Relaxed structures: Fd-3m Ti2C(100) on F-43m ScNiSb(100)

1 cell of Ti2C(100) on 2 of ScNiSb(100), with [01-1] along [001]; the film is strained by −0.4% and −0.4% in the plane and +0.6% along its normal. The learned potential PET-MAD placed the film on the substrate, for up to three pairs of terminations. DFT then relaxed up to 6 Å on each side of the interface, with the rest of the substrate held and the rest of the film rigid, and the same atoms of each slab alone.

The interface (12 C, 16 Ni, 16 Sb, 16 Sc and 24 Ti atoms), relaxed in r2SCAN+rVV10:
84
Lattice="4.2891 4.2891 0 -4.2891 4.2891 0 0 0 50.4" pbc="T T F"
Ni 0.002 6.431 7.267
Sb -0.002 0.063 8.382
Sb -0.002 4.222 8.387
Sc -2.136 2.144 8.512
Sc 2.133 2.144 8.511
Ni -2.144 4.288 9.998
Ni 2.146 4.287 9.997
Sb -2.142 2.142 11.498
Sb 2.139 2.143 11.498
Sc 0 4.291 11.467
Sc 0.001 8.575 11.466
Ni 0 2.145 12.984
Ni 0 6.434 12.984
Sb 0 0 14.5
Sc -2.145 2.145 14.5
Sc 2.145 2.145 14.5
Sb 0 4.289 14.5
Ni -2.145 4.289 16.017
Ni 2.145 4.289 16.017
Sc 0 0 17.533
Sb -2.145 2.145 17.533
Sb 2.145 2.145 17.533
Sc 0 4.289 17.533
Ni 0 2.145 19.049
Ni 0 6.434 19.049
Sb 0 0 20.566
Sc -2.145 2.145 20.566
Sc 2.145 2.145 20.566
Sb 0 4.289 20.566
Ni -2.145 4.289 22.082
Ni 2.145 4.289 22.082
Sc 0 0 23.599
Sb -2.145 2.145 23.599
Sb 2.145 2.145 23.599
Sc 0 4.289 23.599
Ni 0 2.145 25.115
Ni 0 6.434 25.115
Sc -2.145 2.149 26.631
Sc 2.132 2.146 26.617
Sb -0.009 4.3 26.586
Sb 4.279 4.28 26.653
Ni -2.191 4.273 28.143
Ni 2.158 4.287 28.113
Sc -0.022 4.455 29.498
Sb 1.99 2.16 29.601
Sb -2.016 2.109 29.665
Sc -0.02 8.27 29.923
Ni 0.015 2.678 31.217
C 0.053 7.397 32.299
Ti -2.126 3.095 32.412
Ti 2.266 2.939 32.477
C -2.051 5.114 32.529
Ti 0.015 5.237 32.503
Ti 0.167 0.827 32.712
Ti 0.038 7.284 34.524
C 2.234 3.03 34.593
Ti 0.136 3.095 34.642
Ti 2.176 5.126 34.65
Ti -1.993 5.23 34.608
C 0.095 5.188 34.585
C 0.089 3.042 36.747
Ti 2.182 3.091 36.7
Ti 0.138 5.139 36.694
C 2.23 5.183 36.745
Ti 0.033 0.948 36.796
Ti -2.003 2.987 36.807
Ti 0.043 2.994 38.848
Ti 2.276 5.228 38.848
C 0.086 0.895 38.904
C -2.054 3.036 38.906
Ti -2.102 5.139 38.939
Ti 0.135 7.375 38.939
Ti 0.134 0.846 41.012
Ti 2.267 3.001 41.042
Ti -2.106 3.089 41.012
C -2.05 5.188 41.032
Ti 0.049 5.221 41.042
C 0.081 7.322 41.03
Ti 0.155 3.108 43.046
Ti 2.164 5.118 43.037
Ti -1.996 5.245 43.096
Ti 0.024 7.267 43.093
C 2.227 3.042 43.253
C 0.09 5.179 43.252

The slab of F-43m ScNiSb(100) alone (16 Ni, 16 Sb and 16 Sc atoms), relaxed in r2SCAN+rVV10:
48
Lattice="4.2891 4.2891 0 -4.2891 4.2891 0 0 0 38.4" pbc="T T F"
Ni 0.002 6.431 7.415
Sb -0.002 0.063 8.529
Sb -0.002 4.222 8.534
Sc -2.136 2.144 8.659
Sc 2.133 2.144 8.659
Ni -2.144 4.288 10.145
Ni 2.146 4.287 10.145
Sb -2.142 2.142 11.646
Sb 2.139 2.143 11.646
Sc 0 4.291 11.614
Sc 0.001 8.575 11.614
Ni 0 2.145 13.131
Ni 0 6.434 13.131
Sb 0 0 14.648
Sc -2.145 2.145 14.648
Sc 2.145 2.145 14.648
Sb 0 4.289 14.648
Ni -2.145 4.289 16.164
Ni 2.145 4.289 16.164
Sc 0 0 17.681
Sb -2.145 2.145 17.681
Sb 2.145 2.145 17.681
Sc 0 4.289 17.681
Ni 0 2.145 19.197
Ni 0 6.434 19.197
Sb 0 0 20.714
Sc -2.145 2.145 20.714
Sc 2.145 2.145 20.714
Sb 0 4.289 20.714
Ni -2.145 4.289 22.23
Ni 2.145 4.289 22.23
Sc 0 0 23.747
Sb -2.145 2.145 23.747
Sb 2.145 2.145 23.747
Sc 0 4.289 23.747
Ni 0 2.145 25.263
Ni 0 6.434 25.263
Sc -2.136 2.145 26.792
Sc 2.135 2.145 26.792
Sb 0 4.294 26.761
Sb -0.001 8.574 26.762
Ni -2.145 4.29 28.259
Ni 2.143 4.29 28.26
Sc -0.001 4.31 29.747
Sc -0.001 8.561 29.748
Sb -2.08 6.435 29.872
Sb 2.078 6.435 29.871
Ni -0.002 2.142 30.958

The strained slab of Fd-3m Ti2C(100) alone (12 C and 24 Ti atoms), relaxed in r2SCAN+rVV10:
36
Lattice="4.2891 4.2891 0 -4.2891 4.2891 0 0 0 24" pbc="T T F"
C -2.09 5.188 6.531
C 0.074 7.353 6.531
Ti 0.147 0.827 6.745
Ti 2.274 2.988 6.709
Ti -2.162 3.136 6.745
Ti -0.001 5.264 6.709
Ti -2.045 5.234 8.718
Ti 0.029 7.308 8.718
C 2.219 3.044 8.775
Ti 0.122 3.111 8.798
Ti 2.152 5.141 8.798
C 0.055 5.208 8.775
C 0.066 3.056 10.91
Ti 2.16 3.103 10.863
Ti 0.114 5.149 10.863
C 2.208 5.197 10.909
Ti 0.009 0.965 10.971
Ti -2.024 2.998 10.971
Ti 0.02 3.009 13.017
Ti 2.253 5.242 13.016
C 0.063 0.91 13.073
C -2.077 3.051 13.075
Ti -2.125 5.153 13.107
Ti 0.112 7.39 13.108
Ti 0.111 0.861 15.18
Ti 2.244 3.016 15.211
Ti -2.129 3.104 15.181
C -2.073 5.203 15.201
Ti 0.026 5.236 15.211
C 0.058 7.337 15.199
Ti 0.132 3.123 17.214
Ti 2.141 5.133 17.206
Ti -2.019 5.26 17.265
Ti 0.001 7.282 17.262
C 2.204 3.057 17.422
C 0.068 5.194 17.42
